Relaxed structures from a DFT study of these cases:
- a 2-atom Ru cluster on Si(111), with one CH3 on each top Si atom
- a single Ru adatom on Si(111), with one CH3 on each top Si atom
- a 3-atom Ru cluster on Si(111), with one CH3 on each top Si atom
- a 4-atom Ru cluster on Si(111), with one CH3 on each top Si atom
- a 5-atom Ru cluster on Si(111), with one CH3 on each top Si atom
- a 6-atom Ru cluster on Si(111), with one CH3 on each top Si atom

They can include metastable forms and reference structures, such as a clean host or a free molecule. Learned potentials proposed many of the starting structures, and made any amorphous part.

A slab (C9H36Ru3Si54, net moment 8 μB), relaxed in r2SCAN+rVV10 with the first 27 atoms held:
102
Lattice="11.531 0 0 -5.7655 9.9861 0 0 0 29.4" pbc="T T F"
H 1.919 1.111 2
H 5.762 1.111 2
H 9.606 1.111 2
H -0.003 4.44 2
H 3.841 4.44 2
H 7.684 4.44 2
H -1.925 7.769 2
H 1.919 7.769 2
H 5.762 7.769 2
Si 1.919 1.111 3.496
Si 5.762 1.111 3.496
Si 9.606 1.111 3.496
Si -0.003 4.44 3.496
Si 3.841 4.44 3.496
Si 7.684 4.44 3.496
Si -1.925 7.769 3.496
Si 1.919 7.769 3.496
Si 5.762 7.769 3.496
Si 3.841 0.002 4.28
Si 7.684 0.002 4.28
Si 11.528 0.002 4.28
Si 1.919 3.33 4.28
Si 5.762 3.33 4.28
Si 9.606 3.33 4.28
Si -0.003 6.659 4.28
Si 3.841 6.659 4.28
Si 7.684 6.659 4.28
Si 3.837 0 6.63
Si 11.526 0.001 6.631
Si 1.915 3.331 6.63
Si 5.76 3.33 6.631
Si 9.605 3.329 6.63
Si -0.005 6.665 6.626
Si 3.84 6.661 6.631
Si 7.682 6.66 6.63
Si 1.917 9.985 6.63
Si -0.005 2.22 7.415
Si 3.837 2.219 7.409
Si 7.682 2.218 7.409
Si 5.761 5.55 7.414
Si -1.923 5.551 7.403
Si 1.914 5.553 7.404
Si -3.85 8.878 7.416
Si -0.006 8.881 7.418
Si 3.839 8.879 7.416
Si -0.005 2.221 9.766
Si 3.836 2.21 9.759
Si 7.684 2.21 9.759
Si -1.911 5.561 9.751
Si 1.906 5.561 9.752
Si 5.763 5.557 9.769
Si -3.85 8.878 9.768
Si -0.005 8.883 9.771
Si 3.84 8.879 9.768
Si 3.825 4.438 10.509
Si 7.7 4.438 10.506
Si 1.914 1.11 10.56
Si 5.759 1.116 10.563
Si 9.607 1.111 10.56
Si -0.003 4.439 10.554
Si -1.928 7.772 10.559
Si 1.916 7.775 10.56
Si 5.76 7.774 10.566
C 3.762 4.447 12.422
C 7.741 4.417 12.421
C 1.909 1.103 12.464
C 5.737 1.117 12.466
C 9.6 1.118 12.465
C 0.001 4.444 12.461
C -1.941 7.75 12.464
C 1.901 7.784 12.464
C 5.745 7.777 12.469
H 4.726 0.942 12.84
H 0.894 0.989 12.848
H 4.392 3.625 12.807
H 8.363 3.592 12.777
H 2.736 4.313 12.771
H 6.698 4.27 12.77
H 4.147 5.419 12.775
H 8.136 5.37 12.793
H -2.955 7.623 12.848
H 0.886 7.656 12.844
H 2.507 0.279 12.856
H 6.378 0.331 12.869
H 10.175 0.279 12.863
H 8.583 1.039 12.855
H 2.316 2.03 12.872
H 10.038 2.036 12.859
H 6.076 2.067 12.886
H 0.582 3.609 12.855
H -1.012 4.357 12.859
H 0.432 5.367 12.854
H -1.331 6.933 12.854
H 6.315 6.943 12.889
H 2.515 6.984 12.881
H 4.728 7.689 12.855
H -1.546 8.682 12.872
H 2.284 8.73 12.851
H 6.17 8.7 12.867
Ru 4.579 4.582 14.861
Ru 6.994 4.638 14.877
Ru 5.76 4.767 16.854

A slab (C9H36Ru3Si54), relaxed in r2SCAN+rVV10 with the first 27 atoms held:
102
Lattice="11.531 0 0 -5.7655 9.9861 0 0 0 29.4" pbc="T T F"
H 1.919 1.111 2
H 5.762 1.111 2
H 9.606 1.111 2
H -0.003 4.44 2
H 3.841 4.44 2
H 7.684 4.44 2
H -1.925 7.769 2
H 1.919 7.769 2
H 5.762 7.769 2
Si 1.919 1.111 3.496
Si 5.762 1.111 3.496
Si 9.606 1.111 3.496
Si -0.003 4.44 3.496
Si 3.841 4.44 3.496
Si 7.684 4.44 3.496
Si -1.925 7.769 3.496
Si 1.919 7.769 3.496
Si 5.762 7.769 3.496
Si 3.841 0.002 4.28
Si 7.684 0.002 4.28
Si 11.528 0.002 4.28
Si 1.919 3.33 4.28
Si 5.762 3.33 4.28
Si 9.606 3.33 4.28
Si -0.003 6.659 4.28
Si 3.841 6.659 4.28
Si 7.684 6.659 4.28
Si 0.014 0.02 6.631
Si 7.673 0.026 6.627
Si -1.918 3.33 6.631
Si 1.942 3.314 6.633
Si 5.742 3.305 6.626
Si -3.835 6.666 6.649
Si -0.017 6.671 6.626
Si 3.848 6.706 6.57
Si -1.943 9.985 6.672
Si 5.739 5.543 7.33
Si 1.938 5.568 7.298
Si 0.006 2.235 7.429
Si 7.683 2.241 7.424
Si -1.916 5.54 7.426
Si 0.008 8.876 7.423
Si 3.841 8.915 7.388
Si 3.845 2.219 7.508
Si -3.875 8.863 7.491
Si 5.01 5.497 9.519
Si 2.537 5.557 9.512
Si 3.894 8.941 9.728
Si 0.029 2.235 9.777
Si 7.662 2.238 9.773
Si -1.914 5.557 9.769
Si -0.004 8.871 9.769
Si 3.858 2.161 9.887
Si -3.889 8.804 9.869
Si 9.613 1.151 10.542
Si 1.905 1.063 10.608
Si 5.795 1.069 10.601
Si 7.712 4.463 10.606
Si -1.911 7.772 10.559
Si -0.045 4.414 10.681
Ru 3.852 7.03 10.843
Si 1.605 7.719 10.964
Si 3.713 4.183 11.153
Si 6.123 7.509 11.159
Ru 5.81 5.156 11.653
Ru 1.784 5.456 11.67
C 9.562 1.027 12.432
C 5.899 0.977 12.495
C 1.953 1.251 12.5
C 7.975 4.569 12.545
C -1.907 7.723 12.456
C -0.102 4.201 12.589
H 8.727 0.391 12.737
H 2.224 2.284 12.739
H -2.645 5.148 12.653
H 6.33 0.02 12.798
H 10.479 0.573 12.806
H -1.197 6.977 12.812
C 1.511 7.399 12.765
H -2.894 7.465 12.836
H 2.701 0.589 12.941
H 6.53 1.774 12.885
H 9.448 2.002 12.906
H -0.069 3.146 12.858
H -1.62 8.688 12.878
H 0.995 1.043 12.973
H 4.915 1.08 12.956
H 8.071 3.603 13.038
H 2.659 5.168 13.014
C 6.169 8.138 12.981
H 0.801 4.618 13.147
H -0.941 4.686 13.079
H -4.69 8.981 13.133
H 7.248 5.144 13.16
H 0.583 7.54 13.313
H 5.164 8.431 13.297
C 5.014 4.117 13.391
H 2.363 7.636 13.398
H 4.119 3.501 13.495
H 6.485 7.33 13.646
H 5.848 3.565 13.826
H 4.818 5.024 13.982

A slab (C9H36Ru3Si54, net moment 6 μB), relaxed in r2SCAN+rVV10 with the first 27 atoms held:
102
Lattice="11.531 0 0 -5.7655 9.9861 0 0 0 29.4" pbc="T T F"
H 1.919 1.111 2
H 5.762 1.111 2
H 9.606 1.111 2
H -0.003 4.44 2
H 3.841 4.44 2
H 7.684 4.44 2
H -1.925 7.769 2
H 1.919 7.769 2
H 5.762 7.769 2
Si 1.919 1.111 3.496
Si 5.762 1.111 3.496
Si 9.606 1.111 3.496
Si -0.003 4.44 3.496
Si 3.841 4.44 3.496
Si 7.684 4.44 3.496
Si -1.925 7.769 3.496
Si 1.919 7.769 3.496
Si 5.762 7.769 3.496
Si 3.841 0.002 4.28
Si 7.684 0.002 4.28
Si 11.528 0.002 4.28
Si 1.919 3.33 4.28
Si 5.762 3.33 4.28
Si 9.606 3.33 4.28
Si -0.003 6.659 4.28
Si 3.841 6.659 4.28
Si 7.684 6.659 4.28
Si -0.001 0.004 6.628
Si 7.685 0.003 6.628
Si -1.924 3.331 6.629
Si 1.917 3.332 6.629
Si 5.763 3.329 6.628
Si -3.844 6.658 6.628
Si -0.002 6.658 6.629
Si 3.842 6.66 6.63
Si -1.931 9.985 6.623
Si -0.003 2.222 7.417
Si 3.838 2.216 7.401
Si 7.685 2.222 7.414
Si -1.923 5.548 7.417
Si 5.765 5.548 7.41
Si 1.921 5.551 7.418
Si -3.849 8.875 7.416
Si -0.007 8.881 7.4
Si 3.843 8.88 7.411
Si 3.836 2.206 9.746
Si -0.02 8.887 9.745
Si -0.002 2.225 9.768
Si 7.686 2.223 9.764
Si -1.921 5.549 9.768
Si 1.915 5.55 9.773
Si 5.772 5.552 9.758
Si -3.852 8.875 9.767
Si 3.85 8.886 9.76
Si 5.763 1.115 10.548
Si 3.849 4.426 10.514
Si 1.91 7.79 10.512
Si 1.915 1.107 10.557
Si 9.607 1.116 10.56
Si -0.002 4.441 10.571
Si 7.688 4.44 10.56
Si -1.927 7.768 10.556
Si 5.759 7.764 10.564
C 3.885 4.345 12.425
C 1.869 7.865 12.426
C 1.912 1.091 12.462
C 5.755 1.119 12.455
C 9.602 1.114 12.466
C 0.012 4.438 12.476
C 7.696 4.442 12.465
C 5.764 7.745 12.464
C -1.911 7.771 12.461
H 4.515 3.513 12.747
H 2.525 0.275 12.847
H 0.9 0.958 12.845
H 4.741 1.025 12.847
H 6.185 2.043 12.846
H 2.862 4.199 12.801
H 4.287 5.294 12.82
H 2.48 6.978 12.773
H 6.425 6.964 12.845
H 0.837 7.786 12.777
H -1.514 8.711 12.849
H 2.312 8.807 12.761
H 6.343 0.29 12.852
H 10.171 0.271 12.863
H 8.585 1.046 12.856
H 2.301 2.025 12.873
H 10.046 2.031 12.859
H 0.582 3.591 12.864
H 8.299 3.62 12.853
H 6.687 4.338 12.869
H -1 4.368 12.879
H 0.471 5.344 12.882
H 8.112 5.373 12.854
H -1.294 6.959 12.851
H 4.77 7.549 12.879
H -2.918 7.645 12.861
H 6.11 8.698 12.871
Ru 2.475 7.069 14.723
Ru 3.608 4.98 14.957
Ru 3.047 6.112 16.784

A slab (C9H36Ru3Si54, net moment 6 μB), relaxed in PBEsol with the first 27 atoms held:
102
Lattice="11.531 0 0 -5.7655 9.9861 0 0 0 29.4" pbc="T T F"
H 1.919 1.111 2
H 5.762 1.111 2
H 9.606 1.111 2
H -0.003 4.44 2
H 3.841 4.44 2
H 7.684 4.44 2
H -1.925 7.769 2
H 1.919 7.769 2
H 5.762 7.769 2
Si 1.919 1.111 3.496
Si 5.762 1.111 3.496
Si 9.606 1.111 3.496
Si -0.003 4.44 3.496
Si 3.841 4.44 3.496
Si 7.684 4.44 3.496
Si -1.925 7.769 3.496
Si 1.919 7.769 3.496
Si 5.762 7.769 3.496
Si 3.841 0.002 4.28
Si 7.684 0.002 4.28
Si 11.528 0.002 4.28
Si 1.919 3.33 4.28
Si 5.762 3.33 4.28
Si 9.606 3.33 4.28
Si -0.003 6.659 4.28
Si 3.841 6.659 4.28
Si 7.684 6.659 4.28
Si 3.839 0.001 6.625
Si 7.683 0 6.625
Si 11.528 0 6.625
Si 1.918 3.33 6.625
Si 5.763 3.332 6.628
Si 9.606 3.328 6.624
Si -0.002 6.665 6.62
Si 3.845 6.659 6.627
Si 7.683 6.659 6.626
Si -0.003 2.219 7.405
Si 3.84 2.22 7.404
Si 7.684 2.218 7.405
Si 5.765 5.548 7.42
Si -1.92 5.551 7.394
Si 1.917 5.553 7.397
Si -3.848 8.877 7.408
Si -0.006 8.881 7.41
Si 3.84 8.878 7.407
Si -1.915 5.557 9.736
Si 1.901 5.562 9.741
Si -0.004 2.217 9.75
Si 3.837 2.21 9.75
Si 7.686 2.211 9.753
Si 5.766 5.555 9.776
Si -3.85 8.874 9.755
Si -0.007 8.885 9.758
Si 3.842 8.875 9.753
Si 1.914 1.107 10.545
Si 9.61 1.107 10.546
Si -0.005 4.436 10.536
Si 3.82 4.441 10.502
Si 7.704 4.435 10.515
Si -1.927 7.769 10.544
Si 1.916 7.777 10.545
Si 5.761 1.117 10.555
Si 5.761 7.775 10.562
C 1.914 1.101 12.449
C 0.013 4.436 12.442
C 7.815 4.388 12.427
C 3.768 4.457 12.419
C -1.938 7.738 12.448
C 1.9 7.793 12.448
C 5.739 1.107 12.456
C 9.623 1.104 12.451
C 5.748 7.804 12.464
H 8.413 3.513 12.732
H 4.102 5.477 12.748
H 2.544 0.287 12.84
H 10.226 0.267 12.837
H 4.735 0.847 12.827
H 0.895 0.958 12.842
H 10.054 2.038 12.845
H 0.643 3.619 12.826
H 4.507 3.664 12.754
H 2.751 4.243 12.788
H -1.001 4.294 12.849
H 8.304 5.33 12.768
H 0.407 5.387 12.835
H -1.271 6.95 12.831
H -2.952 7.546 12.838
H 0.884 7.617 12.834
H 6.212 8.727 12.847
H 2.242 8.767 12.83
H 6.446 0.363 12.855
H 8.604 1.003 12.857
H 2.303 2.049 12.851
H 6.003 2.09 12.885
H 6.76 4.303 12.853
H 6.286 6.944 12.908
H 2.562 7.019 12.868
H 4.717 7.763 12.851
H -1.593 8.698 12.863
Ru 4.946 4.582 14.497
Ru 7.311 4.902 14.792
Ru 5.941 5.049 16.541

A slab (C9H36Ru3Si54, net moment 6 μB), relaxed in rev-vdW-DF2 with the first 27 atoms held:
102
Lattice="11.531 0 0 -5.7655 9.9861 0 0 0 29.4" pbc="T T F"
H 1.919 1.111 2
H 5.762 1.111 2
H 9.606 1.111 2
H -0.003 4.44 2
H 3.841 4.44 2
H 7.684 4.44 2
H -1.925 7.769 2
H 1.919 7.769 2
H 5.762 7.769 2
Si 1.919 1.111 3.496
Si 5.762 1.111 3.496
Si 9.606 1.111 3.496
Si -0.003 4.44 3.496
Si 3.841 4.44 3.496
Si 7.684 4.44 3.496
Si -1.925 7.769 3.496
Si 1.919 7.769 3.496
Si 5.762 7.769 3.496
Si 3.841 0.002 4.28
Si 7.684 0.002 4.28
Si 11.528 0.002 4.28
Si 1.919 3.33 4.28
Si 5.762 3.33 4.28
Si 9.606 3.33 4.28
Si -0.003 6.659 4.28
Si 3.841 6.659 4.28
Si 7.684 6.659 4.28
Si 3.839 0 6.636
Si 7.684 -0.001 6.636
Si 11.528 0.001 6.637
Si 1.917 3.331 6.636
Si 5.762 3.329 6.638
Si 9.607 3.329 6.636
Si -0.003 6.665 6.631
Si 3.843 6.659 6.638
Si 7.682 6.659 6.637
Si -0.003 2.22 7.43
Si 3.839 2.219 7.425
Si 7.685 2.217 7.426
Si 5.763 5.547 7.438
Si -1.921 5.552 7.417
Si 1.916 5.553 7.419
Si -3.848 8.877 7.432
Si -0.004 8.881 7.433
Si 3.841 8.878 7.432
Si -0.003 2.219 9.787
Si 3.838 2.21 9.781
Si 7.686 2.21 9.783
Si -1.913 5.558 9.769
Si 1.909 5.559 9.772
Si 5.764 5.554 9.802
Si -3.849 8.876 9.789
Si -0.004 8.883 9.791
Si 3.843 8.876 9.79
Si 3.827 4.437 10.547
Si 7.701 4.436 10.547
Si 1.916 1.108 10.587
Si 5.761 1.116 10.592
Si 9.609 1.109 10.588
Si -0.002 4.439 10.578
Si -1.926 7.77 10.585
Si 1.918 7.774 10.586
Si 5.763 7.772 10.599
C 1.914 1.1 12.502
C 5.744 1.126 12.504
C 9.614 1.108 12.504
C 0.006 4.444 12.495
C 3.723 4.441 12.467
C 7.81 4.415 12.464
C -1.933 7.754 12.499
C 1.904 7.787 12.5
C 5.756 7.768 12.51
H 8.465 3.591 12.782
H 2.681 4.283 12.777
H 4.076 5.425 12.842
H 8.223 5.375 12.818
H 2.538 0.283 12.894
H 10.208 0.27 12.895
H 6.413 0.355 12.911
H 4.733 0.927 12.886
H 0.896 0.961 12.893
H 8.594 1.013 12.904
H 2.306 2.043 12.908
H 10.046 2.038 12.9
H 6.064 2.096 12.915
H 0.609 3.613 12.889
H 4.366 3.631 12.877
H -1.011 4.334 12.896
H 6.785 4.261 12.895
H 0.422 5.383 12.888
H -1.295 6.948 12.891
H 6.343 6.933 12.924
H 2.546 6.998 12.916
H -2.949 7.603 12.891
H 0.887 7.634 12.888
H 4.733 7.664 12.903
H -1.556 8.704 12.904
H 2.269 8.75 12.886
H 6.173 8.702 12.913
Ru 4.619 4.574 14.923
Ru 7.053 4.663 14.971
Ru 5.798 4.777 16.864

A slab (C9H36Ru4Si54), relaxed in r2SCAN+rVV10 with the first 27 atoms held:
103
Lattice="11.531 0 0 -5.7655 9.9861 0 0 0 29.4" pbc="T T F"
H 1.919 1.111 2
H 5.762 1.111 2
H 9.606 1.111 2
H -0.003 4.44 2
H 3.841 4.44 2
H 7.684 4.44 2
H -1.925 7.769 2
H 1.919 7.769 2
H 5.762 7.769 2
Si 1.919 1.111 3.496
Si 5.762 1.111 3.496
Si 9.606 1.111 3.496
Si -0.003 4.44 3.496
Si 3.841 4.44 3.496
Si 7.684 4.44 3.496
Si -1.925 7.769 3.496
Si 1.919 7.769 3.496
Si 5.762 7.769 3.496
Si 3.841 0.002 4.28
Si 7.684 0.002 4.28
Si 11.528 0.002 4.28
Si 1.919 3.33 4.28
Si 5.762 3.33 4.28
Si 9.606 3.33 4.28
Si -0.003 6.659 4.28
Si 3.841 6.659 4.28
Si 7.684 6.659 4.28
Si 3.836 0.003 6.633
Si 7.681 0.004 6.636
Si 11.525 0.001 6.633
Si 1.917 3.337 6.628
Si 5.763 3.333 6.635
Si 9.602 3.332 6.635
Si -0.007 6.659 6.632
Si 3.837 6.656 6.631
Si 7.681 6.66 6.634
Si -0.003 2.225 7.412
Si 3.834 2.228 7.414
Si 7.68 2.224 7.437
Si -1.93 5.552 7.426
Si 1.912 5.554 7.428
Si 5.757 5.553 7.426
Si -3.852 8.88 7.426
Si -0.009 8.879 7.421
Si 3.834 8.875 7.418
Si 0.011 2.239 9.761
Si 3.825 2.239 9.764
Si 7.682 2.234 9.8
Si -1.931 5.553 9.78
Si 1.913 5.557 9.783
Si 5.759 5.554 9.779
Si -3.853 8.882 9.779
Si -0.012 8.87 9.774
Si 3.836 8.867 9.77
Si 5.738 1.112 10.532
Si 9.624 1.111 10.521
Si 1.916 1.116 10.571
Si -0.012 4.448 10.581
Si 3.834 4.453 10.58
Si 7.677 4.458 10.592
Si -1.937 7.771 10.581
Si 1.909 7.776 10.586
Si 5.757 7.772 10.579
C 9.686 1.037 12.429
C 5.641 1.118 12.447
C 1.929 1.124 12.478
C -0.028 4.409 12.484
C 3.816 4.467 12.484
C 7.659 4.497 12.49
C -1.944 7.763 12.485
C 1.87 7.751 12.488
C 5.744 7.779 12.485
H 6.275 0.303 12.842
H 10.439 0.322 12.761
H 8.69 0.687 12.766
H 4.61 0.97 12.774
H 9.907 2.046 12.824
H 6.002 2.113 12.787
H 0.856 7.56 12.846
H 2.499 0.279 12.867
H 0.919 1.055 12.884
H 2.377 2.042 12.863
H 0.587 3.59 12.862
H 4.456 3.689 12.905
H 8.252 3.689 12.932
H -1.041 4.271 12.87
H 2.805 4.314 12.865
H 6.647 4.386 12.884
H 0.363 5.338 12.902
H 4.175 5.424 12.864
H 8.06 5.44 12.864
H -1.36 6.928 12.876
H 6.314 6.938 12.883
H 2.514 6.963 12.881
H -2.961 7.666 12.87
H 4.727 7.71 12.873
H -1.52 8.683 12.891
H 2.195 8.695 12.931
H 6.189 8.696 12.876
Ru 6.559 1.427 14.746
Ru 8.815 1.575 14.725
Ru 6.584 1.793 16.939
Ru 8.85 1.948 16.904

A slab (C9H36Ru4Si54), relaxed in r2SCAN+rVV10 with the first 27 atoms held:
103
Lattice="11.531 0 0 -5.7655 9.9861 0 0 0 29.4" pbc="T T F"
H 1.919 1.111 2
H 5.762 1.111 2
H 9.606 1.111 2
H -0.003 4.44 2
H 3.841 4.44 2
H 7.684 4.44 2
H -1.925 7.769 2
H 1.919 7.769 2
H 5.762 7.769 2
Si 1.919 1.111 3.496
Si 5.762 1.111 3.496
Si 9.606 1.111 3.496
Si -0.003 4.44 3.496
Si 3.841 4.44 3.496
Si 7.684 4.44 3.496
Si -1.925 7.769 3.496
Si 1.919 7.769 3.496
Si 5.762 7.769 3.496
Si 3.841 0.002 4.28
Si 7.684 0.002 4.28
Si 11.528 0.002 4.28
Si 1.919 3.33 4.28
Si 5.762 3.33 4.28
Si 9.606 3.33 4.28
Si -0.003 6.659 4.28
Si 3.841 6.659 4.28
Si 7.684 6.659 4.28
Si 0.001 0.002 6.63
Si 3.839 0.001 6.631
Si 7.685 0.007 6.623
Si 1.919 3.33 6.628
Si 5.762 3.328 6.627
Si 9.605 3.326 6.626
Si -0.003 6.657 6.628
Si 3.839 6.659 6.628
Si 7.684 6.661 6.631
Si -0.004 2.222 7.412
Si 3.841 2.22 7.413
Si 7.682 2.222 7.416
Si -1.926 5.544 7.406
Si 1.919 5.548 7.413
Si 5.761 5.547 7.407
Si -3.846 8.878 7.429
Si 0.001 8.879 7.4
Si 3.839 8.882 7.402
Si 0.015 8.89 9.744
Si 3.831 8.89 9.748
Si -0.002 2.22 9.76
Si 3.84 2.22 9.761
Si 7.684 2.223 9.767
Si -1.922 5.535 9.753
Si 1.92 5.547 9.763
Si 5.761 5.535 9.755
Si -3.844 8.886 9.791
Si -1.898 7.761 10.504
Si 1.923 7.767 10.55
Si 5.745 7.76 10.512
Si 1.919 1.126 10.569
Si 5.761 1.113 10.559
Si 9.608 1.117 10.559
Si 0 4.437 10.557
Si 3.838 4.436 10.559
Si 7.684 4.441 10.562
C -1.819 7.683 12.412
C 5.638 7.76 12.425
C 5.752 1.077 12.462
C 9.597 1.139 12.463
C 1.912 1.185 12.464
C -0.007 4.445 12.463
C 3.835 4.429 12.464
C 7.65 4.424 12.465
C 1.939 7.779 12.457
H -1.092 6.939 12.738
H 4.607 7.604 12.747
H 6.378 0.267 12.84
H 8.585 1 12.849
H 2.318 2.13 12.828
H 9.967 2.095 12.837
H 6.635 4.249 12.828
H 2.504 6.931 12.848
H 6.277 6.952 12.83
H -2.822 7.375 12.768
H -1.547 8.685 12.799
H 2.393 8.694 12.84
H 5.987 8.764 12.765
H 2.509 0.38 12.911
H 10.229 0.358 12.889
H 4.742 0.928 12.853
H 0.904 1.075 12.871
H 6.133 2.011 12.877
H 0.545 3.592 12.861
H 4.404 3.584 12.854
H 8.284 3.629 12.861
H -1.024 4.397 12.855
H 2.818 4.351 12.851
H 4.277 5.341 12.869
H 0.459 5.352 12.854
H 7.99 5.365 12.901
H 0.929 7.716 12.865
Ru 6.57 8.157 14.685
Ru -2.709 8.402 14.654
Ru -4.965 8.736 16.833
Ru -2.706 8.986 16.788

A slab (C9H36Ru4Si54), relaxed in r2SCAN+rVV10 with the first 27 atoms held:
103
Lattice="11.531 0 0 -5.7655 9.9861 0 0 0 29.4" pbc="T T F"
H 1.919 1.111 2
H 5.762 1.111 2
H 9.606 1.111 2
H -0.003 4.44 2
H 3.841 4.44 2
H 7.684 4.44 2
H -1.925 7.769 2
H 1.919 7.769 2
H 5.762 7.769 2
Si 1.919 1.111 3.496
Si 5.762 1.111 3.496
Si 9.606 1.111 3.496
Si -0.003 4.44 3.496
Si 3.841 4.44 3.496
Si 7.684 4.44 3.496
Si -1.925 7.769 3.496
Si 1.919 7.769 3.496
Si 5.762 7.769 3.496
Si 3.841 0.002 4.28
Si 7.684 0.002 4.28
Si 11.528 0.002 4.28
Si 1.919 3.33 4.28
Si 5.762 3.33 4.28
Si 9.606 3.33 4.28
Si -0.003 6.659 4.28
Si 3.841 6.659 4.28
Si 7.684 6.659 4.28
Si 3.84 0.002 6.627
Si 7.684 0.003 6.63
Si 1.919 3.335 6.622
Si 5.766 3.331 6.629
Si 9.605 3.33 6.63
Si -0.004 6.657 6.627
Si 3.84 6.654 6.626
Si 7.685 6.658 6.628
Si 5.763 9.985 6.627
Si 0.002 2.221 7.399
Si 3.839 2.224 7.401
Si 7.686 2.22 7.426
Si -1.924 5.549 7.414
Si 5.763 5.55 7.413
Si 1.917 5.55 7.415
Si -3.846 8.877 7.413
Si -0.004 8.876 7.408
Si 3.84 8.872 7.405
Si 0.017 2.232 9.742
Si 3.831 2.232 9.745
Si 7.688 2.227 9.785
Si -1.925 5.547 9.762
Si 5.765 5.548 9.761
Si 1.919 5.552 9.766
Si -3.845 8.875 9.762
Si -0.004 8.864 9.756
Si 3.845 8.863 9.752
Si 1.924 1.109 10.548
Si 5.746 1.105 10.51
Si 9.634 1.104 10.499
Si -0.003 4.441 10.558
Si 3.843 4.445 10.557
Si 7.686 4.45 10.57
Si -1.926 7.764 10.558
Si 1.92 7.77 10.562
Si 5.767 7.765 10.557
C 9.705 1.027 12.407
C 5.645 1.111 12.424
C 1.94 1.119 12.456
C -0.015 4.402 12.461
C 3.829 4.463 12.461
C 7.674 4.495 12.467
C 1.883 7.747 12.464
C -1.93 7.758 12.463
C 5.76 7.773 12.462
H 10.445 0.298 12.735
H 4.613 0.968 12.749
H 2.509 0.274 12.846
H 6.273 0.292 12.824
H 8.704 0.696 12.751
H 2.39 2.037 12.84
H 9.949 2.033 12.802
H 6.01 2.104 12.767
H 0.602 3.585 12.839
H -1.027 4.263 12.849
H 2.818 4.317 12.846
H 4.194 5.419 12.839
H 8.083 5.436 12.839
H 0.87 7.559 12.825
H -2.947 7.666 12.85
H 0.93 1.052 12.863
H 4.465 3.683 12.884
H 8.264 3.684 12.91
H 6.663 4.39 12.867
H 0.375 5.332 12.879
H -1.351 6.92 12.854
H 6.323 6.928 12.861
H 2.525 6.958 12.859
H 4.743 7.712 12.854
H -1.5 8.675 12.869
H 2.211 8.69 12.907
H 6.213 8.686 12.854
Ru 6.574 1.42 14.71
Ru 8.829 1.621 14.688
Ru 6.589 1.821 16.897
Ru 8.854 2.025 16.861

A slab (C9H36Ru4Si54), relaxed in PBEsol with the first 27 atoms held:
103
Lattice="11.531 0 0 -5.7655 9.9861 0 0 0 29.4" pbc="T T F"
H 1.919 1.111 2
H 5.762 1.111 2
H 9.606 1.111 2
H -0.003 4.44 2
H 3.841 4.44 2
H 7.684 4.44 2
H -1.925 7.769 2
H 1.919 7.769 2
H 5.762 7.769 2
Si 1.919 1.111 3.496
Si 5.762 1.111 3.496
Si 9.606 1.111 3.496
Si -0.003 4.44 3.496
Si 3.841 4.44 3.496
Si 7.684 4.44 3.496
Si -1.925 7.769 3.496
Si 1.919 7.769 3.496
Si 5.762 7.769 3.496
Si 3.841 0.002 4.28
Si 7.684 0.002 4.28
Si 11.528 0.002 4.28
Si 1.919 3.33 4.28
Si 5.762 3.33 4.28
Si 9.606 3.33 4.28
Si -0.003 6.659 4.28
Si 3.841 6.659 4.28
Si 7.684 6.659 4.28
Si 0.004 0.002 6.628
Si 3.838 0.001 6.628
Si 7.685 0.008 6.619
Si 1.92 3.329 6.625
Si 5.761 3.329 6.624
Si 9.605 3.325 6.622
Si -3.847 6.663 6.629
Si -0.003 6.656 6.624
Si 3.84 6.66 6.625
Si -0.003 2.222 7.406
Si 3.841 2.22 7.408
Si 7.682 2.223 7.409
Si -1.927 5.543 7.399
Si 1.92 5.548 7.406
Si 5.762 5.549 7.402
Si -3.845 8.878 7.434
Si 0.002 8.879 7.391
Si 3.84 8.884 7.394
Si -1.92 5.531 9.744
Si 5.761 5.536 9.749
Si 0.019 8.892 9.732
Si 3.831 8.893 9.737
Si 0.002 2.218 9.751
Si 3.841 2.219 9.754
Si 7.684 2.224 9.757
Si 1.921 5.547 9.752
Si -3.842 8.887 9.797
Si 5.762 1.114 10.548
Si 9.609 1.12 10.548
Si 0.003 4.435 10.546
Si 3.838 4.436 10.548
Si -1.891 7.758 10.492
Si 1.925 7.767 10.536
Si 5.742 7.762 10.508
Si 1.921 1.129 10.571
Si 7.683 4.442 10.554
C -1.784 7.659 12.399
C 1.95 7.781 12.442
C 5.607 7.764 12.419
C 5.755 1.068 12.45
C 1.906 1.21 12.464
C 9.592 1.154 12.451
C 0 4.444 12.451
C 3.833 4.43 12.452
C 7.634 4.411 12.454
H -0.976 6.975 12.699
H 4.568 7.562 12.726
H 6.431 0.283 12.823
H 4.746 0.86 12.846
H 8.579 0.966 12.838
H 9.916 2.141 12.817
H 2.298 2.177 12.815
H 0.581 3.596 12.848
H 4.432 3.594 12.845
H 6.619 4.159 12.802
H 2.808 4.319 12.84
H -1.025 4.369 12.848
H 0.448 5.37 12.844
H 2.546 6.941 12.833
H 6.285 6.975 12.838
H -2.765 7.233 12.75
H -1.604 8.702 12.79
H 2.385 8.718 12.823
H 5.907 8.806 12.751
H 2.51 0.41 12.941
H 10.27 0.405 12.891
H 0.886 1.091 12.865
H 6.09 2.028 12.872
H 8.323 3.651 12.855
H 4.251 5.363 12.86
H 7.9 5.378 12.912
H 0.936 7.69 12.859
Ru -2.699 8.297 14.531
Ru 6.593 8.219 14.575
Ru -4.905 8.779 16.698
Ru -2.676 8.864 16.653
